Relaxed crystal structures

Au5In (R32), relaxed in r2SCAN+rVV10:
{"group": "R32", "cell": {"a": 5.05, "c": 14.501}, "sites": [["Au", "6c", 0, 0, 0.168], ["Au", "9d", 0.6684, 0, 0], ["In", "3b", 0, 0, 0.5]]}
